Relaxed crystal structures

CdP2 (P43212), relaxed in HSE06:
{"group": "P4_32_12", "cell": {"a": 5.323, "c": 19.863}, "sites": [["Cd", "8b", 0.1286, 0.3462, 0.2014], ["P", "8b", 0.0187, 0.0243, 0.6258], ["P", "8b", 0.1919, 0.7126, 0.4345]]}
